Relaxed structures: Sc3SiC

The amount of In in Sc3SiC was varied, by putting it in place of one Si atom in cells of 40 and 20 atoms. In each cell the atoms and the lattice relaxed.

Sc3SiC (Pm-3m), relaxed in LDA (GPAW):
{"group": "Pm-3m", "cell": {"a": 4.338}, "sites": [["C", "1b", 0.5, 0.5, 0.5], ["Sc", "3c", 0, 0.5, 0.5], ["Si", "1a", 0, 0, 0]]}

Sc3SiC (Pm-3m), relaxed in revTPSS (VASP):
{"group": "Pm-3m", "cell": {"a": 4.417}, "sites": [["C", "1b", 0.5, 0.5, 0.5], ["Sc", "3c", 0, 0.5, 0.5], ["Si", "1a", 0, 0, 0]]}

Sc3SiC (Pm-3m), relaxed in HSE12 (our DFT code):
{"group": "Pm-3m", "cell": {"a": 4.406}, "sites": [["C", "1b", 0.5, 0.5, 0.5], ["Sc", "3c", 0, 0.5, 0.5], ["Si", "1a", 0, 0, 0]]}

In substituting for Si in Sc3SiC (Pm-3m), 12.5% In, relaxed in r2SCAN (our DFT code):
{"group": "Pm-3m", "cell": {"a": 8.867}, "sites": [["C", "8g", 0.2505, 0.2505, 0.2505], ["In", "1a", 0, 0, 0], ["Sc", "12i", 0, 0.2537, 0.2537], ["Sc", "12j", 0.2501, 0.2501, 0.5], ["Si", "1b", 0.5, 0.5, 0.5], ["Si", "3c", 0, 0.5, 0.5], ["Si", "3d", 0, 0, 0.5]]}

In substituting for Si in Sc3SiC (Pm-3m), 12.5% In, relaxed in PBEsol (our DFT code):
{"group": "Pm-3m", "cell": {"a": 8.79}, "sites": [["C", "8g", 0.2504, 0.2504, 0.2504], ["In", "1a", 0, 0, 0], ["Sc", "12i", 0, 0.2539, 0.2539], ["Sc", "12j", 0.2502, 0.2502, 0.5], ["Si", "1b", 0.5, 0.5, 0.5], ["Si", "3c", 0, 0.5, 0.5], ["Si", "3d", 0, 0, 0.5]]}

In substituting for Si in Sc3SiC (Pm-3m), 12.5% In, relaxed in HSE12 (our DFT code):
{"group": "Pm-3m", "cell": {"a": 8.842}, "sites": [["C", "8g", 0.2506, 0.2506, 0.2506], ["In", "1a", 0, 0, 0], ["Sc", "12i", 0, 0.2539, 0.2539], ["Sc", "12j", 0.2496, 0.2496, 0.5], ["Si", "1b", 0.5, 0.5, 0.5], ["Si", "3c", 0, 0.5, 0.5], ["Si", "3d", 0, 0, 0.5]]}

In substituting for Si in Sc3SiC (Pm-3m), 12.5% In, relaxed in HSE06 (our DFT code):
{"group": "Pm-3m", "cell": {"a": 8.85}, "sites": [["C", "8g", 0.2506, 0.2506, 0.2506], ["In", "1a", 0, 0, 0], ["Sc", "12i", 0, 0.2538, 0.2538], ["Sc", "12j", 0.2498, 0.2498, 0.5], ["Si", "1b", 0.5, 0.5, 0.5], ["Si", "3c", 0, 0.5, 0.5], ["Si", "3d", 0, 0, 0.5]]}

In substituting for Si in Sc3SiC (Pm-3m), 12.5% In, relaxed in LDA (CP2K):
{"group": "Pm-3m", "cell": {"a": 8.707}, "sites": [["C", "8g", 0.2503, 0.2503, 0.2503], ["In", "1a", 0, 0, 0], ["Sc", "12i", 0, 0.2538, 0.2538], ["Sc", "12j", 0.2501, 0.2501, 0.5], ["Si", "1b", 0.5, 0.5, 0.5], ["Si", "3c", 0, 0.5, 0.5], ["Si", "3d", 0, 0, 0.5]]}

In substituting for Si in Sc3SiC (Pm-3m), 25% In, relaxed in r2SCAN (our DFT code):
{"group": "Im-3m", "cell": {"a": 8.896}, "sites": [["C", "8c", 0.25, 0.25, 0.25], ["In", "2a", 0, 0, 0], ["Sc", "24h", 0, 0.2528, 0.2528], ["Si", "6b", 0, 0, 0.5]]}

In substituting for Si in Sc3SiC (Pm-3m), 25% In, relaxed in PBEsol (our DFT code):
{"group": "Im-3m", "cell": {"a": 8.819}, "sites": [["C", "8c", 0.25, 0.25, 0.25], ["In", "2a", 0, 0, 0], ["Sc", "24h", 0, 0.2529, 0.2529], ["Si", "6b", 0, 0, 0.5]]}

In substituting for Si in Sc3SiC (Pm-3m), 25% In, relaxed in revTPSS (VASP):
{"group": "Im-3m", "cell": {"a": 8.887}, "sites": [["C", "8c", 0.25, 0.25, 0.25], ["In", "2a", 0, 0, 0], ["Sc", "24h", 0, 0.2528, 0.2528], ["Si", "6b", 0, 0, 0.5]]}

In substituting for Si in Sc3SiC (Pm-3m), 25% In, relaxed in HSE12 (our DFT code):
{"group": "Im-3m", "cell": {"a": 8.873}, "sites": [["C", "8c", 0.25, 0.25, 0.25], ["In", "2a", 0, 0, 0], ["Sc", "24h", 0, 0.2529, 0.2529], ["Si", "6b", 0, 0, 0.5]]}

In substituting for Si in Sc3SiC (Pm-3m), 25% In, relaxed in HSE06 (our DFT code):
{"group": "Im-3m", "cell": {"a": 8.881}, "sites": [["C", "8c", 0.25, 0.25, 0.25], ["In", "2a", 0, 0, 0], ["Sc", "24h", 0, 0.2528, 0.2528], ["Si", "6b", 0, 0, 0.5]]}

In substituting for Si in Sc3SiC (Pm-3m), 25% In, relaxed in LDA (CP2K):
{"group": "Im-3m", "cell": {"a": 8.734}, "sites": [["C", "8c", 0.25, 0.25, 0.25], ["In", "2a", 0, 0, 0], ["Sc", "24h", 0, 0.2529, 0.2529], ["Si", "6b", 0, 0, 0.5]]}
